Relaxed structures: Rb2MgCdF6

One point defect at a time was put into Rb2MgCdF6: Rb vacancy; Cd vacancy. The perfect cell has 40 atoms. Its lattice was held, and the atoms relaxed.

A neutral Rb vacancy in Rb2MgCdF6 (P4/mmm), 40-atom cell, spin-polarized, relaxed in r2SCAN:
{"group": "Immm", "cell": {"a": 8.563, "b": 11.924, "c": 11.924}, "sites": [["Cd", "8n", 0.2484, 0.2552, 0.5], ["F", "4g", 0, 0.2483, 0], ["F", "4h", 0, 0.2439, 0.5], ["F", "4i", 0, 0, 0.2549], ["F", "4j", 0, 0.5, 0.2433], ["F", "16o", 0.2399, 0.1215, 0.1373], ["F", "16o", 0.2487, 0.3812, 0.1293], ["Mg", "8m", 0.2455, 0.5, 0.2494], ["Rb", "2a", 0, 0, 0], ["Rb", "2c", 0, 0, 0.5], ["Rb", "2d", 0, 0.5, 0], ["Rb", "8l", 0, 0.2521, 0.2526]]}

A neutral Rb vacancy in Rb2MgCdF6 (P4/mmm), 40-atom cell, spin-polarized, relaxed in PBEsol:
{"group": "Immm", "cell": {"a": 8.558, "b": 11.925, "c": 11.925}, "sites": [["Cd", "8n", 0.2484, 0.2552, 0.5], ["F", "4g", 0, 0.2481, 0], ["F", "4h", 0, 0.2436, 0.5], ["F", "4i", 0, 0, 0.2553], ["F", "4j", 0, 0.5, 0.243], ["F", "16o", 0.2392, 0.1222, 0.1372], ["F", "16o", 0.2485, 0.3808, 0.1289], ["Mg", "8m", 0.2464, 0.5, 0.2494], ["Rb", "2a", 0, 0, 0], ["Rb", "2c", 0, 0, 0.5], ["Rb", "2d", 0, 0.5, 0], ["Rb", "8l", 0, 0.2522, 0.2525]]}

A neutral Rb vacancy in Rb2MgCdF6 (P4/mmm), 40-atom cell, spin-polarized, relaxed in r2SCAN+D3(BJ)-ATM:
{"group": "Immm", "cell": {"a": 8.535, "b": 11.889, "c": 11.889}, "sites": [["Cd", "8n", 0.2484, 0.2553, 0.5], ["F", "4g", 0, 0.2484, 0], ["F", "4h", 0, 0.2442, 0.5], ["F", "4i", 0, 0, 0.2548], ["F", "4j", 0, 0.5, 0.2435], ["F", "16o", 0.24, 0.1214, 0.1373], ["F", "16o", 0.2487, 0.3812, 0.1293], ["Mg", "8m", 0.2457, 0.5, 0.2494], ["Rb", "2a", 0, 0, 0], ["Rb", "2c", 0, 0, 0.5], ["Rb", "2d", 0, 0.5, 0], ["Rb", "8l", 0, 0.2522, 0.2527]]}

A neutral Cd vacancy in Rb2MgCdF6 (P4/mmm), 40-atom cell, spin-polarized, relaxed in r2SCAN:
{"group": "I4/mmm", "cell": {"a": 11.924, "c": 8.563}, "sites": [["Cd", "2a", 0, 0, 0], ["Cd", "4c", 0, 0.5, 0], ["F", "4d", 0, 0.5, 0.25], ["F", "4e", 0, 0, 0.2377], ["F", "8f", 0.25, 0.25, 0.25], ["F", "8h", 0.1294, 0.1294, 0], ["F", "8h", 0.1405, 0.1405, 0.5], ["F", "16l", 0.1278, 0.3643, 0], ["Mg", "8h", 0.2462, 0.2462, 0], ["Rb", "16n", 0, 0.2415, 0.2675]]}

A neutral Cd vacancy in Rb2MgCdF6 (P4/mmm), 40-atom cell, spin-polarized, relaxed in PBEsol (doubtful):
{"group": "I4/mmm", "cell": {"a": 11.925, "c": 8.558}, "sites": [["Cd", "2a", 0, 0, 0], ["Cd", "4c", 0, 0.5, 0], ["F", "4d", 0, 0.5, 0.25], ["F", "4e", 0, 0, 0.2377], ["F", "8f", 0.25, 0.25, 0.25], ["F", "8h", 0.1298, 0.1298, 0], ["F", "8h", 0.1402, 0.1402, 0.5], ["F", "16l", 0.1279, 0.3662, 0], ["Mg", "8h", 0.2464, 0.2464, 0], ["Rb", "16n", 0, 0.239, 0.2692]]}

A neutral Cd vacancy in Rb2MgCdF6 (P4/mmm), 40-atom cell, spin-polarized, relaxed in r2SCAN+D3(BJ)-ATM (doubtful):
{"group": "I4/mmm", "cell": {"a": 11.889, "c": 8.535}, "sites": [["Cd", "2a", 0, 0, 0], ["Cd", "4c", 0, 0.5, 0], ["F", "4d", 0, 0.5, 0.25], ["F", "4e", 0, 0, 0.2384], ["F", "8f", 0.25, 0.25, 0.25], ["F", "8h", 0.1295, 0.1295, 0], ["F", "8h", 0.14, 0.14, 0.5], ["F", "16l", 0.1277, 0.3643, 0], ["Mg", "8h", 0.2464, 0.2464, 0], ["Rb", "16n", 0, 0.2413, 0.2673]]}
